Relaxed structures: IrSi on InAs(110)

The contact is strained to fit the semiconductor's face, in one or more orientations, and the learned potential PET-MAD chose the terminations. DFT then relaxed each cell, with the semiconductor's middle held.

A periodic cell with two interfaces (As39In39Ir32Si36), relaxed in r2SCAN:
146
Lattice="0 6.1079 0 -12.9569 0 0 -6.0157 0.8536 40.4808" pbc="T T T"
As -10.797 1.527 1.08
As -6.478 1.527 1.08
As -2.159 1.527 1.08
In -12.957 6.108 1.08
In -8.638 6.108 1.08
In -4.319 6.108 1.08
In -10.797 3.054 3.239
In -6.478 3.054 3.239
In -2.159 3.054 3.239
As -12.957 4.581 3.239
As -8.638 4.581 3.239
As -4.319 4.581 3.239
As -10.797 1.527 5.399
As -6.478 1.527 5.399
As -2.159 1.527 5.399
In -12.957 6.108 5.399
In -8.638 6.108 5.399
In -4.319 6.108 5.399
In -10.809 3.078 7.521
In -6.481 3.063 7.571
In -2.154 3.052 7.564
As -12.968 4.597 7.584
As -8.641 4.592 7.566
As -4.313 4.586 7.558
As -10.822 1.53 9.637
As -6.473 1.534 9.74
As -2.148 1.541 9.743
In -8.633 6.145 9.72
In -4.316 6.129 9.709
In -12.97 6.104 9.776
In -10.76 3.188 11.673
As -4.341 4.491 11.774
In -6.55 3.03 11.93
In -2.114 3.069 11.909
As -8.607 4.649 11.888
As -12.95 4.666 12.037
As -10.351 1.447 13.589
As -2.487 1.591 14.098
In -4.336 5.673 14.097
As -6.179 1.665 14.29
In -12.468 6.098 14.301
In -8.777 5.465 14.477
Si -4.178 2.706 15.311
Si -9.86 2.736 15.45
Si -7.005 3.967 15.827
Si -13.069 3.465 16.009
Ir -14.077 1.42 16.195
Ir -7.807 1.673 16.265
Ir -11.058 4.612 16.256
Ir -4.715 4.628 16.512
Si -11.898 0.674 16.91
Si -5.574 0.726 16.894
Si -2.824 6.007 17.107
Si -9.338 6.042 17.294
Ir -3.766 2.09 17.618
Ir -13.513 5.087 17.642
Ir -10.215 2.131 17.739
Ir -7.078 5.222 17.868
Si -14.422 2.894 18.161
Si -7.863 2.976 18.286
Si -5.325 3.734 18.713
Si -11.794 3.769 18.683
Ir -2.992 4.575 19.013
Ir -12.682 1.503 19.077
Ir -6.166 1.546 19.182
Ir -9.46 4.574 19.168
Si -3.801 0.684 19.619
Si -10.284 0.699 19.715
Si -14.196 5.943 20.026
Si -7.716 5.988 20.145
Ir -15.068 2.09 20.473
Ir -8.565 2.096 20.573
Ir -11.775 5.146 20.607
Ir -5.263 5.154 20.62
Si -12.619 2.872 21.089
Si -6.114 2.916 21.16
Si -10.051 3.778 21.541
Si -3.543 3.771 21.514
Ir -14.114 4.575 21.985
Ir -10.884 1.538 22.068
Ir -4.38 1.548 22.066
Ir -7.611 4.595 22.058
Si -14.948 0.746 22.471
Si -8.465 0.753 22.555
Si -12.394 5.96 22.943
Si -5.883 5.967 22.983
Ir -13.232 2.072 23.464
Ir -6.72 2.109 23.513
Ir -16.421 5.194 23.507
Ir -9.946 5.168 23.509
Si -10.817 2.895 24.013
Si -4.328 2.917 24.012
Si -14.725 3.728 24.266
Si -8.24 3.767 24.374
Ir -12.323 4.536 24.919
Ir -15.568 1.58 25.001
Ir -9.075 1.567 24.962
Ir -5.84 4.564 24.952
Si -13.185 0.724 25.421
Si -6.748 0.69 25.382
Si -10.611 5.965 25.733
Si -4.125 5.973 25.829
Ir -14.83 5.184 26.216
Ir -8.301 5.204 26.352
Ir -11.394 2.029 26.478
Ir -5.084 2.059 26.475
Si -15.851 3.149 26.735
Si -9.3 3.096 26.834
Si -13.121 3.71 26.972
Si -6.717 3.603 27.153
In -6.462 6.493 28.233
In -9.876 6.533 28.276
In -14.759 6.47 28.527
As -16.712 2.178 28.677
As -12.707 2.206 28.671
As -8.04 2.451 28.884
In -16.863 3.86 30.73
As -10.369 5.524 30.702
As -5.994 5.478 30.682
In -12.429 3.863 30.756
As -14.646 5.292 30.865
In -8.206 4.056 30.95
In -14.664 0.838 32.916
In -10.35 0.879 32.932
In -5.987 0.855 32.9
As -16.811 2.379 32.921
As -12.503 2.371 32.933
As -8.167 2.366 32.958
In -16.813 3.908 35.082
In -12.494 3.908 35.082
In -8.175 3.908 35.082
As -14.654 5.435 35.082
As -10.335 5.435 35.082
As -6.016 5.435 35.082
In -14.654 0.854 37.242
In -10.335 0.854 37.242
In -6.016 0.854 37.242
As -16.813 2.381 37.242
As -12.494 2.381 37.242
As -8.175 2.381 37.242
In -16.813 3.908 39.401
In -12.494 3.908 39.401
In -8.175 3.908 39.401
As -14.654 5.435 39.401
As -10.335 5.435 39.401
As -6.016 5.435 39.401

A periodic cell with two interfaces (As26In26Ir33Si32), relaxed in r2SCAN:
117
Lattice="0 6.1079 0 -8.6379 0 0 2.8262 -1.7072 45.5096" pbc="T T T"
In -4.319 0 1.08
In 0 0 1.08
As -6.478 1.527 1.08
As -2.159 1.527 1.08
In -6.478 3.054 3.239
In -2.16 3.054 3.239
As -4.319 4.581 3.239
As 0 4.581 3.239
In -4.319 0 5.399
In 0 0 5.399
As -6.478 1.527 5.399
As -2.16 1.527 5.399
As -4.342 4.554 7.519
In -6.53 3.052 7.595
In -2.136 3.07 7.564
As -0.005 4.623 7.607
In -4.405 0.129 9.555
As -2.147 1.47 9.676
As -6.554 1.602 9.83
In 0.019 -0.042 9.868
As -4.435 4.569 11.54
In -2.253 3.124 11.703
As 0.005 4.447 12.025
In -6.302 2.852 12.23
In -3.712 5.503 13.813
As -3.236 1.912 13.891
As 0.602 1.875 14.331
In -0.501 5.016 14.602
Ir -5.611 1.948 14.752
Ir 0.985 0.464 16.342
Ir 0.967 3.385 16.327
Ir -3.213 1.958 16.356
Si -5.192 3.532 16.42
Ir -3.259 4.995 16.378
Si -5.183 0.36 16.472
Si -1.398 3.43 16.937
Si -1.401 0.449 16.956
Si 0.528 1.938 18.141
Si 0.536 4.981 18.074
Si -4.337 1.948 18.531
Si -4.316 4.993 18.554
Ir -6.168 0.408 18.795
Ir -6.173 3.477 18.791
Ir -1.846 4.986 18.823
Ir -1.866 1.943 18.854
Ir -3.904 0.415 20.535
Ir -3.905 3.472 20.536
Ir 0.44 5 20.547
Ir 0.433 1.94 20.559
Si -1.436 0.408 20.741
Si -1.432 3.478 20.743
Si -6.29 0.415 21.214
Si -6.291 3.474 21.211
Si -4.379 1.944 22.311
Si -4.379 4.999 22.312
Si -0.603 1.943 22.781
Si -0.598 5.001 22.774
Ir -2.462 0.417 22.993
Ir -6.771 1.946 23.011
Ir -2.458 3.473 22.991
Ir -6.772 4.998 23.015
Ir -0.177 0.417 24.72
Ir -4.492 1.949 24.745
Ir -0.172 3.474 24.722
Ir -4.489 4.998 24.747
Si -6.348 0.419 24.957
Si -6.352 3.473 24.965
Si -2.572 0.418 25.425
Si -2.565 3.473 25.414
Si -0.656 1.948 26.517
Si -0.655 4.999 26.521
Si -5.527 1.951 26.987
Si -5.525 4.997 26.992
Ir 1.244 0.419 27.177
Ir -3.048 1.957 27.194
Ir 1.246 3.475 27.201
Ir -3.045 4.988 27.201
Ir -5.118 0.426 28.875
Ir -0.769 1.948 28.941
Ir -5.111 3.466 28.918
Ir -0.758 4.999 28.953
Si -2.642 0.42 29.129
Si -2.618 3.471 29.178
Si 1.149 0.42 29.615
Si 1.127 3.474 29.69
Si -5.59 -1.118 30.74
Si -5.578 1.966 30.779
Si -1.81 -1.01 31.196
Si -1.808 1.841 31.192
Ir -3.753 0.401 31.33
Ir 0.681 1.88 31.438
Ir -3.621 3.458 31.354
Ir 0.68 -1.037 31.471
In -0.809 3.484 33.181
As 1.443 0.471 33.319
As -4.69 0.256 33.617
In -4.922 3.708 33.634
As -1.498 2.78 35.65
In 0.673 1.235 35.786
In -3.793 1.374 35.853
As -5.919 2.93 35.942
In -1.461 4.317 37.881
As -3.585 -0.199 37.951
As 0.642 -0.203 37.971
In -5.793 4.484 38.022
In -3.652 1.347 40.111
In 0.667 1.347 40.111
As -5.812 2.874 40.111
As -1.493 2.874 40.111
As -3.652 -0.18 42.27
As 0.667 -0.18 42.27
In -5.812 4.401 42.27
In -1.493 4.401 42.27
In -3.652 1.347 44.43
In 0.667 1.347 44.43
As -5.812 2.874 44.43
As -1.493 2.874 44.43

A periodic cell with two interfaces (As40In40Ir46Si40), relaxed in r2SCAN:
166
Lattice="0 6.1079 0 -12.9569 0 0 -5.4599 0.1276 43.7448" pbc="T T T"
As -10.797 1.527 1.08
As -6.478 1.527 1.08
As -2.159 1.527 1.08
In -12.957 6.108 1.08
In -8.638 6.108 1.08
In -4.319 6.108 1.08
In -10.797 3.054 3.239
In -6.478 3.054 3.239
In -2.159 3.054 3.239
As -12.957 4.581 3.239
As -8.638 4.581 3.239
As -4.319 4.581 3.239
As -10.797 1.527 5.399
As -6.478 1.527 5.399
As -2.159 1.527 5.399
In -12.957 6.108 5.399
In -8.638 6.108 5.399
In -4.319 6.108 5.399
In -10.829 3.076 7.548
In -6.481 3.056 7.568
In -2.136 3.071 7.551
As -12.96 4.608 7.588
As -8.635 4.583 7.556
As -4.329 4.577 7.554
In -8.626 0.117 9.63
In -4.343 0.081 9.65
As -2.116 1.424 9.631
As -10.849 1.466 9.654
As -6.475 1.654 9.815
In -12.948 5.967 9.883
In -2.283 2.918 11.745
In -10.687 3.008 11.744
As -4.198 4.706 11.791
As -8.755 4.769 11.779
In -6.508 3.238 12.009
As -12.993 4.268 12.012
In -9.608 5.381 14.198
In -3.396 5.364 14.221
As -3.143 2.247 14.423
As -9.767 2.279 14.446
In -6.505 3.722 14.705
In -12.976 3.883 14.664
As -6.451 0.708 14.905
As -12.925 0.831 14.893
Ir -8.691 0.834 16.213
Ir -2.201 0.794 16.194
Ir -8.781 3.699 16.227
Ir -2.269 3.728 16.194
Ir -4.864 2.214 16.267
Ir -11.377 2.29 16.29
Ir -4.984 5.337 16.342
Ir -11.412 5.39 16.266
Si -13.626 2.294 17.21
Si -7.118 2.297 17.201
Si -13.664 5.308 17.165
Si -7.227 5.298 17.179
Si -3.961 0.714 17.956
Si -10.451 0.753 17.953
Si -10.486 3.837 17.962
Si -3.992 3.8 17.951
Ir -14.689 0.729 19.004
Ir -8.216 0.746 19
Ir -5.523 2.259 19.045
Ir -14.693 3.811 19
Ir -8.221 3.806 19.005
Ir -12.023 2.279 19.071
Ir -12.023 5.345 19.059
Ir -5.553 5.321 19.095
Si -9.747 2.277 20.033
Si -3.254 2.27 20.027
Si -9.749 5.334 20.039
Si -3.279 5.324 20.041
Si -6.505 0.74 20.765
Si -12.986 0.751 20.774
Si -12.985 3.809 20.77
Si -6.505 3.799 20.764
Ir -15.225 0.749 21.809
Ir -8.753 0.749 21.796
Ir -4.956 2.271 21.82
Ir -15.227 3.8 21.801
Ir -8.755 3.803 21.796
Ir -11.438 5.333 21.837
Ir -11.433 2.278 21.857
Ir -4.947 5.326 21.854
Si -7.212 2.275 22.841
Si -7.212 5.328 22.848
Si -13.688 2.277 22.86
Si -13.691 5.329 22.861
Si -3.969 0.744 23.575
Si -10.455 0.753 23.576
Si -10.456 3.804 23.576
Si -3.967 3.801 23.573
Ir -14.668 0.752 24.607
Ir -8.196 0.753 24.574
Ir -5.503 2.273 24.606
Ir -14.664 3.797 24.592
Ir -8.195 3.796 24.571
Ir -11.983 5.333 24.631
Ir -5.517 5.326 24.634
Ir -12 2.279 24.678
Si -9.744 5.329 25.642
Si -9.751 2.276 25.656
Si -3.265 2.273 25.656
Si -3.255 5.327 25.655
Si -6.501 0.732 26.368
Si -12.985 0.775 26.416
Si -12.985 3.797 26.411
Si -6.505 3.806 26.368
Ir -8.774 0.737 27.331
Ir -8.787 3.808 27.324
Ir -15.248 0.769 27.389
Ir -4.976 2.267 27.406
Ir -15.257 3.779 27.355
Ir -11.465 5.347 27.422
Ir -4.952 5.32 27.462
Ir -11.415 2.292 27.566
Si -7.192 2.274 28.374
Si -13.713 5.328 28.425
Si -13.712 2.279 28.522
Si -7.236 5.317 28.455
Si -4.036 0.619 29.228
Si -10.409 0.773 29.207
Si -10.429 3.824 29.235
Si -4.014 3.884 29.209
Ir -8.135 0.817 30.069
Ir -8.131 3.706 30.055
Ir -14.699 3.831 30.109
Ir -14.729 0.688 30.174
Ir -5.463 2.264 30.22
Ir -12.012 5.401 30.195
In -5.901 5.317 31.116
In -12.547 1.957 31.321
As -16.224 2.295 31.402
In -9.698 5.351 31.645
As -13.823 5.245 31.832
As -7.359 2.248 31.859
In -11.86 2.974 33.894
In -16.328 3.23 33.94
As -5.454 4.877 33.862
As -9.781 4.605 34.142
As -14.013 4.585 34.168
In -7.502 3.288 34.3
As -16.266 1.698 36.14
In -5.416 6.211 36.149
In -9.811 0.125 36.201
In -14.1 0.197 36.215
As -11.931 1.659 36.192
As -7.602 1.579 36.263
In -16.257 3.182 38.346
In -11.938 3.182 38.346
In -7.619 3.182 38.346
As -14.098 4.709 38.346
As -9.779 4.709 38.346
As -5.46 4.709 38.346
In -14.098 0.128 40.506
In -9.779 0.128 40.506
In -5.46 0.128 40.506
As -16.257 1.655 40.506
As -11.938 1.655 40.506
As -7.619 1.655 40.506
In -16.257 3.182 42.665
In -11.938 3.182 42.665
In -7.619 3.182 42.665
As -14.098 4.709 42.665
As -9.779 4.709 42.665
As -5.46 4.709 42.665

A periodic cell with two interfaces (As42In39Ir38Si32), relaxed in r2SCAN:
151
Lattice="0 6.1079 0 -12.9569 0 0 -6.299 0.9648 40.9109" pbc="T T T"
As -10.797 1.527 1.08
As -6.478 1.527 1.08
As -2.159 1.527 1.08
In -12.957 6.108 1.08
In -8.638 6.108 1.08
In -4.319 6.108 1.08
In -10.797 3.054 3.239
In -6.478 3.054 3.239
In -2.159 3.054 3.239
As -12.957 4.581 3.239
As -8.638 4.581 3.239
As -4.319 4.581 3.239
As -10.797 1.527 5.399
As -6.478 1.527 5.399
As -2.159 1.527 5.399
In -12.957 6.108 5.399
In -8.638 6.108 5.399
In -4.319 6.108 5.399
In -6.508 3.096 7.518
In -2.135 3.077 7.528
As -4.318 4.559 7.523
In -10.809 3.027 7.591
As -12.938 4.601 7.584
As -8.675 4.599 7.574
As -6.483 1.503 9.611
As -2.176 1.47 9.619
In -4.35 6.109 9.642
In -8.649 6.142 9.735
As -10.814 1.563 9.815
In -12.954 6.113 9.772
In -2.205 3.091 11.645
In -6.446 3.02 11.725
As -4.344 4.608 11.79
As -13.034 4.618 11.938
As -8.531 4.623 11.875
In -10.752 3.12 12.002
As -2.698 2.068 14.188
As -6.217 1.907 14.296
As -12.52 2.039 14.314
As -9.541 2.338 14.398
In -4.43 5.104 14.404
In -13.969 5.2 14.407
In -7.971 4.967 14.49
As -10.822 5.077 15.052
Ir -4.36 1.302 15.804
Ir -7.975 1.228 15.909
Ir -14.175 1.278 16
Ir -6.116 3.674 15.976
Ir -2.732 3.697 16.023
Ir -10.933 1.421 16.083
Ir -12.603 3.684 16.151
Si -6.13 5.977 16.767
Si -9.459 5.779 16.942
Si -2.865 5.877 16.897
Si -12.618 5.952 17.117
Si -7.702 2.908 17.62
Si -4.496 2.901 17.623
Si -14.262 2.893 17.846
Si -10.967 2.985 17.91
Ir -4.536 0.725 18.647
Ir -7.624 0.725 18.686
Ir -9.16 4.331 18.743
Ir -6.062 4.374 18.741
Ir -14.381 0.681 18.801
Ir -10.9 0.652 18.762
Ir -3.017 4.346 18.804
Ir -12.7 4.317 18.875
Si -9.252 2.121 19.722
Si -6.103 2.196 19.707
Si -12.625 2.02 19.818
Si -15.939 2.161 19.792
Si -7.645 5.227 20.513
Si -4.569 5.253 20.519
Si -14.315 5.138 20.636
Si -10.915 5.105 20.554
Ir -10.807 1.274 21.457
Ir -7.619 1.268 21.535
Ir -4.618 1.289 21.546
Ir -14.407 1.292 21.581
Ir -12.603 3.749 21.556
Ir -9.166 3.729 21.562
Ir -16.052 3.76 21.628
Ir -6.105 3.759 21.61
Si -9.256 5.92 22.534
Si -12.584 6.06 22.469
Si -15.965 5.949 22.607
Si -6.125 5.903 22.675
Si -10.891 2.902 23.242
Si -14.291 3.017 23.348
Si -7.695 2.846 23.397
Si -4.591 2.848 23.46
Ir -10.864 0.68 24.165
Ir -12.481 4.344 24.254
Ir -14.366 0.74 24.351
Ir -7.719 0.668 24.391
Ir -4.593 0.667 24.416
Ir -16.005 4.343 24.437
Ir -9.285 4.321 24.389
Ir -6.193 4.293 24.497
Si -12.622 2.051 25.2
Si -9.388 2.148 25.343
Si -15.827 2.15 25.465
Si -6.159 2.1 25.563
Si -14.126 5.15 25.888
Si -11.108 5.284 26.067
Si -7.868 5.24 26.348
Si -4.445 5.234 26.376
Ir -11.021 1.35 26.856
Ir -12.641 3.614 27.002
Ir -7.98 1.403 27.151
Ir -4.357 1.427 27.169
Ir -15.499 3.834 27.243
Ir -9.669 3.808 27.185
Ir -6.175 3.801 27.245
In -15.317 6.304 28.534
In -9.736 6.058 28.739
In -6.161 6.176 28.661
As -14.03 2.685 28.826
As -11.122 2.751 28.841
As -7.936 3.149 28.843
As -17.332 3.192 28.809
In -12.961 3.97 31.059
As -10.637 5.435 31.166
As -15.013 5.645 31.162
As -6.305 5.597 31.265
In -8.411 4.02 31.403
In -17.116 4.094 31.374
In -10.658 0.92 33.288
As -12.764 2.523 33.302
In -14.885 0.967 33.351
In -6.267 0.994 33.393
As -8.471 2.402 33.43
As -17.061 2.459 33.404
In -17.096 4.019 35.512
In -12.777 4.019 35.512
In -8.459 4.019 35.512
As -14.937 5.546 35.512
As -10.618 5.546 35.512
As -6.299 5.546 35.512
In -14.937 0.965 37.672
In -10.618 0.965 37.672
In -6.299 0.965 37.672
As -17.096 2.492 37.672
As -12.777 2.492 37.672
As -8.459 2.492 37.672
In -17.096 4.019 39.831
In -12.777 4.019 39.831
In -8.459 4.019 39.831
As -14.937 5.546 39.831
As -10.618 5.546 39.831
As -6.299 5.546 39.831
